Relaxed structures from a DFT study of an O vacancy holding one H in amorphous In-Zn oxide (In:Zn = 1:3)

They can include metastable forms and reference structures, such as a clean host or a free molecule. Learned potentials proposed many of the starting structures, and made any amorphous part.

A periodic cell (HIn18O80Zn54, charge +1), relaxed in r2SCAN:
153
Lattice="12.3602 0 0 0 12.3602 0 0 0 12.3602" pbc="T T T"
O 11.16 9.958 0.076
O 4.988 6.945 0.371
O 1.102 7.989 0.43
Zn 3.562 1.529 0.524
Zn 0.706 9.951 0.51
O 2.866 4.882 0.741
O 11.495 3.278 0.915
In 1.194 3.596 0.87
O 6.824 4.321 0.874
O 6.565 0.88 0.964
O 1.565 1.442 1.026
Zn 8.829 4.007 1.008
Zn 11.582 7.098 1.018
O 3.877 11.905 0.965
Zn 4.05 8.564 1.333
Zn 8.418 0.258 1.418
Zn 2.047 6.53 1.35
O 10.342 12.179 1.444
O 9.7 5.636 1.484
O 8.839 8.65 1.455
Zn 6.285 2.654 1.749
Zn 10.932 1.632 1.782
O 8.963 2.224 1.817
Zn 5.97 5.899 1.766
Zn 10.383 9.972 1.892
Zn 2.196 12.053 1.94
O 4.406 2.287 1.994
O 0.323 5.635 1.954
O 1.13 10.524 2.326
In 5.452 12.001 2.342
Zn 3.651 3.972 2.414
Zn 11.063 4.591 2.387
In 7.136 9.232 2.456
O 5.108 9.76 2.52
Zn 8.985 6.937 2.615
O 11.462 8.29 2.557
O 7.494 11.35 2.626
O 2.87 7.689 2.688
O 7.014 7.115 2.88
Zn 1.072 8.618 2.891
O 1.817 3.624 2.952
O 4.823 5.169 3.305
O 11.802 1.685 3.58
Zn 1.401 1.934 3.707
O 2.359 0.286 3.778
O 6.68 2.405 3.788
In 8.706 2.558 3.841
Zn 1.194 5.286 3.769
O 10.103 10.55 3.805
O 10.088 3.998 3.989
Zn 10.996 12.297 4.09
Zn 3.928 6.678 4.181
Zn 1.448 10.918 4.402
O 9.447 7.107 4.544
Zn 8.294 11.172 4.5
O 5.207 12.103 4.465
Zn 5.675 3.957 4.617
In 10.836 8.719 4.578
O 7.21 9.393 4.61
O 9.224 0.743 4.683
O 0.525 9.038 4.796
In 5.097 9.865 4.858
Zn 3.617 0.899 5.09
Zn 11.643 3.027 5.054
O 12.175 4.896 5.069
O 2.239 6.207 5.119
In 7.22 7.269 5.092
O 2.99 9.845 5.139
O 7.102 5.125 5.185
Zn 10.333 5.523 5.209
O 5.109 7.681 5.389
O 0.054 11.926 5.446
In 6.472 1.137 5.575
Zn 2.025 8.082 5.554
O 4.723 2.512 5.714
O 1.761 2.552 5.719
O 7.448 11.748 6.322
O 10.166 9.322 6.528
Zn 9.523 1.246 6.577
Zn 0.676 5.631 6.588
O 7.836 2.396 6.678
Zn 11.577 10.672 6.687
O 2.87 0.098 6.751
In 0.874 0.995 6.77
O 11.33 2.245 6.838
In 3.192 3.579 6.91
In 7.926 4.866 7.006
O 9.967 5.04 7.085
O 12.014 7.169 7.076
O 5.005 9.903 7.069
O 7.966 7.09 7.183
In 2.945 10.357 7.226
Zn 10.09 7.426 7.344
Zn 8.867 10.577 7.295
O 4.269 5.325 7.409
Zn 4.818 7.906 7.352
O 10.225 11.998 7.434
O 2.698 8.065 7.523
O 0.847 10.27 7.646
Zn 6.238 11.126 7.865
O 1.594 4.727 7.998
H 5.598 0.35 8.101
Zn 0.704 8.323 8.086
Zn 10.727 3.618 8.176
Zn 3.941 0.484 8.367
Zn 2.843 6.277 8.387
O 3.456 2.376 8.641
Zn 7.531 2.383 8.593
O 7.667 10.055 8.707
O 7.109 4.347 8.795
O 0.703 0.784 8.911
Zn 5.444 5.407 8.893
O 9.491 2.098 9.029
In 10.926 0.567 9.148
O 5.549 7.401 9.163
O 9.84 7.824 9.249
In 7.67 7.89 9.178
O 3.086 11.222 9.242
In 0.974 10.998 9.629
O 11.314 4.606 9.806
Zn 1.987 1.995 9.943
Zn 0.968 4.844 9.88
O 0.729 8.82 9.974
O 11.19 10.992 9.969
Zn 4.717 2.652 10.157
O 6.68 2.163 10.349
Zn 10.052 5.995 10.278
O 2.438 6.223 10.331
O 5.068 4.508 10.63
In 11.063 8.916 10.59
Zn 7.504 10.626 10.619
O 5.709 11.386 10.681
O 8.127 6.228 10.761
Zn 8.857 1.677 10.949
O 3.578 1.263 11.009
In 7.177 4.376 11.045
O 1.05 3.27 11.066
Zn 2.111 8.008 11.102
O 11.207 1.204 11.207
Zn 5.403 8.157 11.16
O 7.284 8.774 11.183
Zn 11.154 3.282 11.298
In 3.73 11.214 11.293
O 8.531 12.177 11.365
Zn 6.373 0.589 11.465
O 9.083 3.481 11.494
Zn 3.882 5.629 11.644
O 10.605 7.218 11.74
O 3.715 9.096 11.717
O 1.471 11.379 11.66
Zn 10.423 11.683 11.866
Zn 0.526 0.723 11.99
Zn 8.635 7.616 12.155

A periodic cell (HIn18O80Zn54, charge +1), relaxed in HSE06:
153
Lattice="12.3602 0 0 0 12.3602 0 0 0 12.3602" pbc="T T T"
O 11.148 9.971 0.063
O 4.984 6.939 0.367
O 1.097 7.998 0.427
Zn 3.561 1.514 0.526
Zn 0.692 9.96 0.507
O 2.838 4.883 0.73
O 11.503 3.278 0.913
In 1.193 3.583 0.871
O 6.828 4.321 0.864
O 6.561 0.867 0.984
O 1.565 1.442 1.02
Zn 8.824 4.011 0.999
Zn 11.578 7.107 1.018
O 3.881 11.897 0.973
Zn 4.045 8.555 1.331
Zn 8.415 0.26 1.434
Zn 2.022 6.527 1.35
O 10.333 12.187 1.435
O 9.697 5.636 1.492
O 8.817 8.649 1.457
Zn 10.923 1.639 1.794
O 8.958 2.233 1.827
Zn 6.29 2.65 1.753
Zn 5.973 5.895 1.769
Zn 10.366 9.976 1.883
Zn 2.2 12.061 1.949
O 4.41 2.322 1.961
O 0.312 5.649 1.969
O 1.134 10.53 2.321
In 5.461 11.97 2.336
Zn 3.64 3.985 2.399
Zn 11.061 4.591 2.382
In 7.135 9.218 2.474
O 5.117 9.747 2.52
Zn 8.992 6.943 2.623
O 11.448 8.308 2.552
O 7.49 11.328 2.622
O 2.86 7.685 2.68
O 1.81 3.628 2.943
O 7.02 7.109 2.892
Zn 1.064 8.63 2.885
O 4.821 5.163 3.309
O 11.803 1.691 3.585
Zn 1.4 1.944 3.721
O 2.359 0.296 3.782
O 6.695 2.416 3.8
In 8.712 2.553 3.843
Zn 1.182 5.278 3.779
O 10.1 10.556 3.806
O 10.076 3.995 3.989
Zn 10.999 12.304 4.109
Zn 3.922 6.672 4.18
Zn 1.45 10.923 4.4
Zn 8.29 11.172 4.49
O 5.217 12.098 4.451
Zn 5.686 3.962 4.626
O 9.459 7.119 4.554
In 10.832 8.735 4.565
O 7.194 9.384 4.613
O 9.234 0.756 4.684
O 0.514 9.04 4.79
In 5.088 9.857 4.852
Zn 3.623 0.883 5.099
Zn 11.618 3.025 5.063
O 12.167 4.885 5.075
O 2.228 6.222 5.113
In 7.217 7.272 5.095
O 2.989 9.848 5.144
O 7.09 5.146 5.222
Zn 10.326 5.517 5.212
O 5.11 7.684 5.384
O 0.064 11.933 5.456
In 6.472 1.141 5.567
Zn 2.014 8.092 5.557
O 1.782 2.542 5.736
O 4.732 2.5 5.72
O 7.457 11.754 6.301
O 10.177 9.334 6.513
Zn 9.517 1.239 6.587
Zn 0.675 5.63 6.585
O 7.827 2.375 6.674
Zn 11.59 10.676 6.693
O 2.868 0.09 6.76
In 0.88 0.998 6.771
O 11.338 2.234 6.844
In 3.203 3.559 6.925
In 7.929 4.899 7.024
O 9.955 5.021 7.081
O 12.02 7.164 7.1
O 4.991 9.91 7.051
O 7.974 7.104 7.186
In 2.943 10.36 7.225
Zn 4.811 7.92 7.349
Zn 8.881 10.582 7.305
O 4.265 5.295 7.42
Zn 10.102 7.467 7.351
O 10.235 11.997 7.445
O 2.702 8.061 7.525
O 0.86 10.267 7.652
Zn 6.252 11.115 7.819
O 1.595 4.718 7.995
H 5.608 0.344 8.102
Zn 0.719 8.324 8.095
Zn 10.72 3.612 8.179
Zn 3.936 0.47 8.38
Zn 2.843 6.26 8.381
O 3.473 2.369 8.645
Zn 7.534 2.387 8.584
O 7.663 10.051 8.694
O 7.114 4.346 8.79
O 0.708 0.779 8.902
Zn 5.45 5.408 8.895
O 9.501 2.079 9.02
In 10.943 0.563 9.146
O 5.561 7.4 9.149
In 7.673 7.893 9.178
O 3.084 11.206 9.248
O 9.838 7.848 9.258
In 0.98 10.995 9.627
O 11.312 4.605 9.812
Zn 2.002 1.998 9.936
Zn 0.967 4.836 9.878
O 0.723 8.828 9.98
O 11.206 10.993 9.959
Zn 4.731 2.647 10.162
Zn 10.059 6.009 10.281
O 2.44 6.224 10.329
O 6.692 2.159 10.351
O 5.084 4.505 10.631
In 11.07 8.927 10.591
Zn 7.481 10.625 10.601
O 8.127 6.224 10.746
O 5.697 11.385 10.717
Zn 8.853 1.679 10.923
O 3.587 1.26 11.006
In 7.185 4.378 11.041
O 1.057 3.262 11.067
Zn 2.109 8.008 11.101
O 11.211 1.197 11.197
Zn 5.404 8.153 11.158
O 7.284 8.768 11.165
Zn 11.152 3.275 11.299
In 3.727 11.208 11.299
O 8.518 12.178 11.35
Zn 6.388 0.586 11.477
O 9.078 3.48 11.488
Zn 3.88 5.612 11.644
O 1.474 11.378 11.65
O 10.6 7.238 11.737
O 3.717 9.097 11.715
Zn 10.405 11.694 11.859
Zn 0.533 0.72 11.981
Zn 8.636 7.625 12.143

A periodic cell (HIn18O80Zn54, charge -1), relaxed in r2SCAN:
153
Lattice="12.3602 0 0 0 12.3602 0 0 0 12.3602" pbc="T T T"
O 11.175 9.914 0.129
O 4.993 6.857 0.345
Zn 3.594 1.548 0.469
O 1.107 7.996 0.468
Zn 0.721 9.986 0.555
O 2.843 4.869 0.767
O 6.507 0.806 0.901
O 11.506 3.25 0.921
In 1.208 3.561 0.884
O 6.758 4.219 0.865
O 3.857 11.905 0.88
O 1.62 1.446 1.01
Zn 8.724 3.929 1.087
Zn 11.612 7.096 1.061
Zn 4.038 8.455 1.248
Zn 8.419 0.203 1.337
Zn 2.023 6.499 1.382
O 9.637 5.549 1.522
O 8.909 8.532 1.487
O 10.39 12.182 1.507
Zn 5.989 5.822 1.741
Zn 10.879 1.647 1.848
Zn 6.263 2.539 1.837
O 8.882 2.168 1.926
Zn 10.412 9.867 1.94
Zn 2.198 12.082 1.919
O 4.357 2.318 1.98
O 0.296 5.621 2
O 5.202 9.678 2.137
In 5.497 11.797 2.216
Zn 11.042 4.539 2.402
In 7.141 9.102 2.394
O 1.203 10.513 2.364
Zn 3.635 3.986 2.498
O 7.578 11.226 2.523
O 11.533 8.221 2.646
Zn 9.029 6.887 2.685
O 2.907 7.654 2.694
O 7.04 7.002 2.889
Zn 1.141 8.615 2.906
O 1.788 3.659 2.983
O 4.859 5.2 3.288
O 11.799 1.708 3.593
Zn 1.377 1.963 3.742
O 2.328 0.312 3.761
Zn 1.163 5.323 3.85
O 10.24 10.461 3.805
O 6.602 2.351 3.898
In 8.64 2.481 3.988
O 10.083 3.909 4.026
Zn 11.08 12.259 4.007
Zn 4.052 6.752 4.154
O 5.208 12.022 4.291
Zn 8.41 11.091 4.371
O 7.249 9.275 4.523
Zn 1.564 10.902 4.486
O 9.456 7.128 4.601
O 9.306 0.636 4.655
Zn 5.653 3.961 4.653
In 10.99 8.659 4.701
Zn 3.761 0.944 4.824
O 0.714 8.984 4.819
Zn 11.73 3.073 5.147
O 12.118 5.039 5.128
O 2.437 6.078 5.133
In 7.21 7.215 5.121
Zn 10.215 5.475 5.152
In 5.392 10.054 5.241
O 7.113 5.092 5.26
O 3.17 9.923 5.291
O 0.082 11.928 5.449
O 4.165 2.961 5.473
O 5.139 7.772 5.489
Zn 2.219 8.049 5.619
O 1.375 2.738 5.697
In 6.45 0.976 5.78
O 7.365 11.458 6.041
Zn 9.642 1.214 6.499
In 2.783 4.221 6.488
O 10.055 9.465 6.486
O 8.059 2.435 6.554
O 2.941 0.315 6.667
Zn 11.486 10.784 6.72
In 0.918 1.021 6.779
O 11.325 2.192 6.943
O 11.799 7.423 6.929
In 8.019 4.733 7.048
Zn 12.254 5.591 6.968
O 10.099 4.962 7.131
Zn 4.369 1.654 7.199
O 7.988 7.015 7.236
Zn 9.909 7.675 7.345
In 3.011 10.604 7.309
Zn 8.652 10.651 7.291
Zn 4.732 7.887 7.449
O 5.08 10.018 7.384
O 4.119 5.622 7.473
O 10.109 11.995 7.511
O 2.641 8.137 7.577
O 0.818 10.382 7.608
O 1.341 4.949 8.007
Zn 0.657 8.444 7.951
Zn 10.618 3.467 8.303
H 6.934 0.304 8.54
Zn 7.443 2.032 8.493
O 3.42 2.71 8.48
Zn 2.672 6.402 8.53
Zn 6.138 11.114 8.59
O 7.008 4.171 8.722
Zn 5.408 5.353 8.815
O 0.708 0.748 8.919
O 7.772 9.962 8.879
O 9.402 2.042 9.123
In 10.904 0.556 9.183
O 5.574 7.374 9.225
In 7.669 7.832 9.262
O 9.849 7.76 9.305
O 2.974 11.025 9.336
In 0.921 10.948 9.653
Zn 2.174 1.86 9.76
O 11.299 4.49 9.895
Zn 0.988 4.652 9.942
O 0.65 8.745 9.917
Zn 4.723 2.715 9.955
O 11.16 10.967 10.016
Zn 10.092 5.952 10.294
O 6.651 2.157 10.423
O 2.345 6.148 10.431
O 5.061 4.529 10.588
In 11.032 8.89 10.638
O 5.726 11.266 10.607
O 8.15 6.127 10.757
Zn 7.616 10.553 10.838
O 3.782 1.252 10.945
Zn 8.642 1.576 10.965
In 7.147 4.285 11.017
O 1.214 3.071 11.054
Zn 2.029 7.985 11.091
O 11.225 1.182 11.214
Zn 5.395 8.079 11.162
O 7.294 8.692 11.313
In 3.683 11.118 11.267
Zn 6.015 0.621 11.413
Zn 10.989 3.195 11.369
O 8.588 12.089 11.525
O 9.006 3.362 11.582
Zn 3.864 5.563 11.653
O 3.675 9.001 11.66
O 1.431 11.402 11.684
O 10.633 7.153 11.782
Zn 0.635 0.873 11.862
Zn 10.532 11.703 11.946
Zn 8.656 7.474 12.211

A periodic cell (HIn18O80Zn54, charge -1), relaxed in HSE06:
153
Lattice="12.3602 0 0 0 12.3602 0 0 0 12.3602" pbc="T T T"
O 11.166 9.926 0.115
O 4.987 6.849 0.342
Zn 3.59 1.528 0.481
O 1.107 8.002 0.475
Zn 0.708 9.994 0.552
O 2.815 4.862 0.759
O 6.494 0.789 0.899
O 11.521 3.252 0.916
In 1.213 3.539 0.887
O 6.766 4.222 0.859
O 3.858 11.886 0.877
O 1.621 1.441 1.011
Zn 8.724 3.936 1.077
Zn 11.607 7.108 1.064
Zn 4.034 8.44 1.245
Zn 8.413 0.199 1.326
Zn 2.001 6.489 1.39
O 9.643 5.549 1.531
O 8.888 8.532 1.489
O 10.383 12.188 1.495
Zn 5.988 5.818 1.747
Zn 6.271 2.53 1.833
Zn 10.874 1.65 1.852
O 8.88 2.174 1.923
Zn 10.389 9.885 1.927
Zn 2.201 12.078 1.921
O 4.367 2.336 1.963
O 0.284 5.644 2.029
O 5.226 9.664 2.088
In 5.507 11.766 2.195
Zn 11.046 4.539 2.4
In 7.141 9.093 2.417
O 1.205 10.511 2.363
Zn 3.627 3.983 2.492
O 7.578 11.212 2.513
O 11.512 8.251 2.634
Zn 9.022 6.888 2.686
O 2.897 7.646 2.692
O 7.039 7.002 2.904
Zn 1.128 8.618 2.903
O 1.779 3.661 2.975
O 4.855 5.193 3.287
O 11.801 1.715 3.593
O 2.326 0.315 3.758
Zn 1.38 1.969 3.756
O 10.227 10.48 3.801
O 6.62 2.355 3.903
Zn 1.152 5.313 3.865
In 8.647 2.479 3.976
O 10.072 3.911 4.026
Zn 11.079 12.272 4.029
Zn 4.044 6.74 4.154
O 5.214 11.972 4.263
Zn 8.398 11.113 4.359
O 7.222 9.273 4.534
Zn 1.556 10.898 4.483
O 9.464 7.134 4.602
O 9.314 0.66 4.66
Zn 5.66 3.957 4.656
In 10.962 8.684 4.67
Zn 3.777 0.878 4.827
O 0.684 8.965 4.819
O 12.108 5.031 5.14
O 2.432 6.075 5.141
In 7.207 7.221 5.131
Zn 11.722 3.069 5.154
Zn 10.209 5.472 5.162
In 5.367 10.038 5.24
O 7.101 5.112 5.285
O 3.15 9.92 5.308
O 4.157 2.98 5.481
O 5.134 7.773 5.486
O 0.09 11.93 5.459
Zn 2.189 8.048 5.637
O 1.376 2.739 5.704
In 6.463 0.973 5.786
O 7.394 11.477 6.037
Zn 9.636 1.215 6.514
In 2.79 4.23 6.478
O 10.078 9.459 6.475
O 8.055 2.437 6.566
O 2.93 0.313 6.665
Zn 11.502 10.779 6.731
In 0.917 1.028 6.773
O 11.33 2.189 6.946
Zn 12.273 5.583 6.971
O 11.817 7.401 7.006
In 8.011 4.744 7.052
O 10.077 4.95 7.132
Zn 4.364 1.673 7.167
O 7.996 7.026 7.238
In 3.005 10.62 7.313
Zn 8.669 10.655 7.288
Zn 9.926 7.682 7.355
Zn 4.714 7.886 7.445
O 5.061 10.031 7.365
O 4.123 5.611 7.481
O 10.128 11.995 7.517
O 2.638 8.115 7.588
O 0.833 10.379 7.622
O 1.356 4.913 8.005
Zn 0.673 8.448 7.988
Zn 10.612 3.467 8.304
H 6.904 0.322 8.533
Zn 7.456 2.054 8.494
O 3.458 2.7 8.491
Zn 2.672 6.372 8.532
Zn 6.124 11.11 8.583
O 7.015 4.181 8.721
Zn 5.421 5.369 8.821
O 0.716 0.745 8.905
O 7.761 9.968 8.863
O 9.422 2.027 9.123
In 10.921 0.552 9.179
O 5.587 7.384 9.215
In 7.673 7.844 9.253
O 9.841 7.789 9.318
O 2.974 11.033 9.34
Zn 2.212 1.843 9.739
In 0.928 10.953 9.658
O 11.302 4.492 9.901
Zn 0.989 4.629 9.946
O 0.653 8.765 9.945
Zn 4.741 2.729 9.97
O 11.176 10.97 10.005
Zn 10.097 5.968 10.298
O 6.666 2.164 10.426
O 2.338 6.14 10.435
O 5.08 4.54 10.594
In 11.039 8.902 10.637
O 5.714 11.264 10.604
O 8.151 6.126 10.747
Zn 7.602 10.562 10.821
O 3.822 1.254 10.958
Zn 8.633 1.576 10.951
In 7.157 4.292 11.017
O 1.238 3.037 11.05
Zn 2.027 7.974 11.1
O 11.233 1.179 11.202
Zn 5.404 8.071 11.162
O 7.299 8.693 11.291
In 3.684 11.098 11.268
Zn 5.981 0.631 11.404
Zn 10.978 3.187 11.368
O 8.585 12.089 11.52
O 9.003 3.363 11.575
Zn 3.859 5.548 11.658
O 3.678 8.996 11.652
O 1.437 11.409 11.677
Zn 0.657 0.894 11.836
O 10.631 7.175 11.779
Zn 10.527 11.716 11.935
Zn 8.658 7.494 12.195

A periodic cell (HIn18O80Zn54, charge +1), relaxed in r2SCAN:
153
Lattice="12.3602 0 0 0 12.3602 0 0 0 12.3602" pbc="T T T"
O 11.111 9.954 0.082
O 4.979 6.938 0.36
O 1.077 7.988 0.433
Zn 3.559 1.537 0.543
Zn 0.651 9.943 0.534
O 2.854 4.878 0.742
O 11.49 3.271 0.917
In 1.19 3.588 0.875
O 6.811 4.301 0.881
O 6.573 0.854 1.039
O 1.553 1.438 1.027
Zn 8.812 4.002 1.031
Zn 11.552 7.071 1.019
O 3.861 11.899 0.99
Zn 2.024 6.524 1.345
Zn 4.035 8.551 1.336
O 8.812 8.63 1.445
O 10.325 12.203 1.437
O 9.71 5.623 1.492
Zn 8.427 0.28 1.563
Zn 10.913 1.651 1.828
Zn 6.281 2.649 1.798
Zn 5.958 5.886 1.759
O 8.944 2.244 1.887
Zn 10.354 9.942 1.896
Zn 2.15 12.062 1.945
O 4.399 2.282 2.014
O 0.311 5.624 1.959
O 1.116 10.512 2.339
Zn 3.64 3.971 2.416
Zn 11.059 4.572 2.408
In 5.429 11.975 2.382
In 7.122 9.204 2.471
O 5.094 9.739 2.53
Zn 8.98 6.922 2.615
O 11.444 8.272 2.554
O 2.854 7.677 2.686
O 7.478 11.317 2.653
O 7.009 7.087 2.879
Zn 1.056 8.604 2.901
O 1.812 3.626 2.958
O 4.818 5.163 3.301
O 11.821 1.684 3.591
Zn 1.412 1.939 3.729
O 2.349 0.276 3.781
O 6.65 2.375 3.825
Zn 1.181 5.284 3.779
O 10.103 10.538 3.795
In 8.667 2.589 3.924
O 10.095 3.987 4.015
Zn 11.012 12.29 4.096
Zn 3.904 6.663 4.175
Zn 1.45 10.9 4.421
O 9.438 7.09 4.546
Zn 8.3 11.162 4.497
O 5.191 12.077 4.487
Zn 5.652 3.953 4.624
In 10.823 8.705 4.579
O 7.203 9.36 4.617
O 9.258 0.743 4.653
O 0.513 9.014 4.802
In 5.081 9.821 4.862
Zn 3.608 0.874 5.088
Zn 11.658 3.012 5.081
O 12.174 4.889 5.091
O 2.225 6.207 5.131
In 7.211 7.238 5.091
O 7.116 5.088 5.177
Zn 10.335 5.517 5.224
O 2.978 9.84 5.175
O 5.098 7.641 5.379
O 0.055 11.908 5.455
In 6.409 1.133 5.646
Zn 2.024 8.086 5.581
O 4.674 2.532 5.704
O 1.724 2.554 5.732
O 7.507 11.75 6.274
O 10.164 9.295 6.533
Zn 9.52 1.205 6.554
Zn 0.683 5.63 6.602
O 7.853 2.398 6.65
Zn 11.582 10.644 6.69
O 2.88 0.096 6.764
In 0.885 0.971 6.783
O 11.324 2.219 6.861
In 3.173 3.576 6.923
In 7.92 4.84 7.014
O 9.96 5.047 7.106
O 12.014 7.151 7.119
O 5.032 9.853 7.054
O 7.942 7.064 7.184
Zn 4.808 7.867 7.347
In 2.986 10.365 7.279
Zn 8.855 10.546 7.289
O 4.258 5.329 7.418
Zn 10.088 7.4 7.358
O 10.22 11.965 7.43
O 2.7 8.056 7.546
O 0.862 10.265 7.646
Zn 6.196 11.258 7.712
O 1.593 4.711 8.016
Zn 0.714 8.323 8.096
Zn 4.232 0.518 8.159
Zn 10.719 3.607 8.179
Zn 2.835 6.271 8.412
O 3.495 2.323 8.618
Zn 7.508 2.332 8.576
O 7.592 10.078 8.664
O 7.094 4.305 8.796
O 0.695 0.763 8.921
Zn 5.431 5.371 8.903
O 9.476 2.09 9.012
In 10.922 0.562 9.121
O 5.527 7.374 9.182
In 7.632 7.894 9.154
O 9.8 7.837 9.252
O 3.09 11.191 9.293
In 0.961 10.992 9.628
O 11.305 4.605 9.814
H 5.516 11.692 9.82
Zn 2.029 1.933 9.914
Zn 0.969 4.806 9.894
O 0.713 8.82 9.989
O 11.167 10.993 9.98
Zn 4.726 2.592 10.148
Zn 10.027 5.994 10.274
O 6.681 2.138 10.36
O 2.423 6.213 10.351
Zn 7.631 10.607 10.546
O 5.054 4.464 10.636
In 11.047 8.912 10.591
O 5.696 11.417 10.75
O 8.095 6.227 10.758
Zn 8.933 1.69 10.928
O 3.574 1.225 11.04
In 7.166 4.358 11.046
O 1.057 3.212 11.06
Zn 2.097 8.005 11.114
Zn 5.381 8.139 11.148
O 11.151 1.216 11.19
O 7.262 8.808 11.161
Zn 11.151 3.304 11.311
O 8.5 12.179 11.307
In 3.585 11.234 11.356
O 9.076 3.488 11.512
Zn 6.529 0.636 11.551
Zn 3.878 5.604 11.641
O 10.581 7.213 11.736
O 3.707 9.113 11.733
O 1.389 11.395 11.685
Zn 10.405 11.692 11.877
Zn 0.487 0.781 11.977
Zn 8.606 7.618 12.137

A periodic cell (HIn18O80Zn54, charge +1), relaxed in HSE06:
153
Lattice="12.3602 0 0 0 12.3602 0 0 0 12.3602" pbc="T T T"
O 11.096 9.965 0.073
O 4.977 6.932 0.359
O 1.074 7.996 0.431
Zn 3.557 1.519 0.541
Zn 0.636 9.953 0.534
O 2.826 4.877 0.731
O 11.499 3.27 0.916
In 1.189 3.574 0.876
O 6.814 4.3 0.872
O 6.566 0.836 1.048
O 1.557 1.438 1.021
Zn 8.807 4.005 1.022
Zn 11.55 7.079 1.022
O 3.868 11.886 0.989
Zn 2.002 6.521 1.346
Zn 4.031 8.541 1.336
O 10.316 12.213 1.43
O 9.704 5.622 1.502
O 8.789 8.625 1.451
Zn 8.423 0.279 1.575
Zn 10.902 1.658 1.838
Zn 6.288 2.64 1.8
Zn 5.96 5.88 1.766
O 8.935 2.252 1.896
Zn 10.335 9.938 1.89
Zn 2.159 12.066 1.95
O 4.406 2.315 1.976
O 0.302 5.636 1.974
O 1.124 10.516 2.334
Zn 3.632 3.981 2.401
Zn 11.057 4.574 2.405
In 5.438 11.941 2.372
In 7.117 9.186 2.492
O 5.102 9.727 2.531
Zn 8.982 6.923 2.628
O 11.433 8.287 2.551
O 7.476 11.294 2.645
O 2.846 7.67 2.678
O 1.806 3.629 2.949
O 7.012 7.08 2.894
Zn 1.052 8.614 2.895
O 4.812 5.155 3.308
O 11.82 1.691 3.594
Zn 1.409 1.949 3.74
O 2.35 0.288 3.781
O 6.666 2.386 3.837
Zn 1.173 5.276 3.789
O 10.104 10.542 3.795
In 8.674 2.581 3.926
O 10.081 3.986 4.015
Zn 11.015 12.295 4.112
Zn 3.902 6.657 4.178
Zn 1.456 10.906 4.421
Zn 8.299 11.158 4.486
O 5.202 12.072 4.469
Zn 5.662 3.955 4.634
O 9.451 7.102 4.558
In 10.824 8.718 4.568
O 7.185 9.351 4.622
O 9.268 0.755 4.656
O 0.506 9.015 4.795
In 5.073 9.818 4.865
Zn 3.616 0.859 5.09
Zn 11.636 3.012 5.087
O 12.165 4.881 5.094
O 2.214 6.224 5.126
In 7.206 7.242 5.1
O 7.099 5.111 5.218
Zn 10.326 5.51 5.229
O 2.98 9.851 5.188
O 5.097 7.648 5.379
O 0.066 11.917 5.463
In 6.415 1.133 5.637
Zn 2.019 8.1 5.587
O 1.742 2.547 5.747
O 4.681 2.519 5.714
O 7.518 11.753 6.254
O 10.176 9.309 6.517
Zn 9.516 1.2 6.566
O 7.846 2.384 6.645
Zn 0.678 5.636 6.597
Zn 11.595 10.65 6.695
O 2.877 0.098 6.772
In 0.889 0.977 6.782
O 11.333 2.212 6.864
In 3.177 3.568 6.929
In 7.921 4.865 7.031
O 5.02 9.863 7.045
O 9.948 5.029 7.104
O 12.016 7.151 7.14
O 7.949 7.076 7.19
Zn 4.8 7.884 7.348
In 2.989 10.38 7.29
Zn 8.869 10.554 7.292
O 4.253 5.305 7.429
Zn 10.097 7.442 7.366
O 10.232 11.967 7.44
O 2.702 8.051 7.55
O 0.872 10.263 7.65
Zn 6.215 11.244 7.69
O 1.591 4.707 8.009
Zn 4.263 0.564 8.114
Zn 0.728 8.326 8.104
Zn 10.711 3.601 8.181
Zn 2.833 6.257 8.409
O 3.511 2.339 8.62
Zn 7.503 2.331 8.566
O 7.6 10.069 8.654
O 7.098 4.301 8.792
O 0.697 0.756 8.91
Zn 5.438 5.373 8.904
O 9.483 2.068 9.001
In 10.937 0.555 9.123
O 5.541 7.373 9.171
In 7.637 7.894 9.155
O 9.8 7.857 9.264
O 3.072 11.147 9.31
In 0.962 10.983 9.628
O 11.303 4.599 9.823
H 5.5 11.705 9.826
Zn 2.048 1.923 9.902
Zn 0.971 4.789 9.889
O 0.701 8.822 9.995
O 11.179 10.992 9.974
Zn 4.739 2.595 10.159
Zn 10.036 6.004 10.28
O 6.694 2.133 10.366
O 2.425 6.212 10.351
Zn 7.612 10.605 10.53
O 5.071 4.466 10.639
In 11.051 8.92 10.597
O 8.097 6.222 10.747
O 5.684 11.419 10.743
Zn 8.92 1.69 10.9
O 3.59 1.218 11.032
In 7.174 4.36 11.044
O 1.069 3.194 11.059
Zn 2.092 8.004 11.111
Zn 5.383 8.134 11.147
O 7.263 8.802 11.146
O 11.154 1.209 11.181
Zn 11.145 3.294 11.312
O 8.489 12.176 11.294
In 3.579 11.224 11.354
O 9.07 3.483 11.508
Zn 6.529 0.625 11.556
Zn 3.876 5.59 11.643
O 10.576 7.23 11.737
O 3.711 9.113 11.734
O 1.39 11.397 11.678
Zn 10.389 11.703 11.873
Zn 0.499 0.786 11.964
Zn 8.606 7.625 12.13
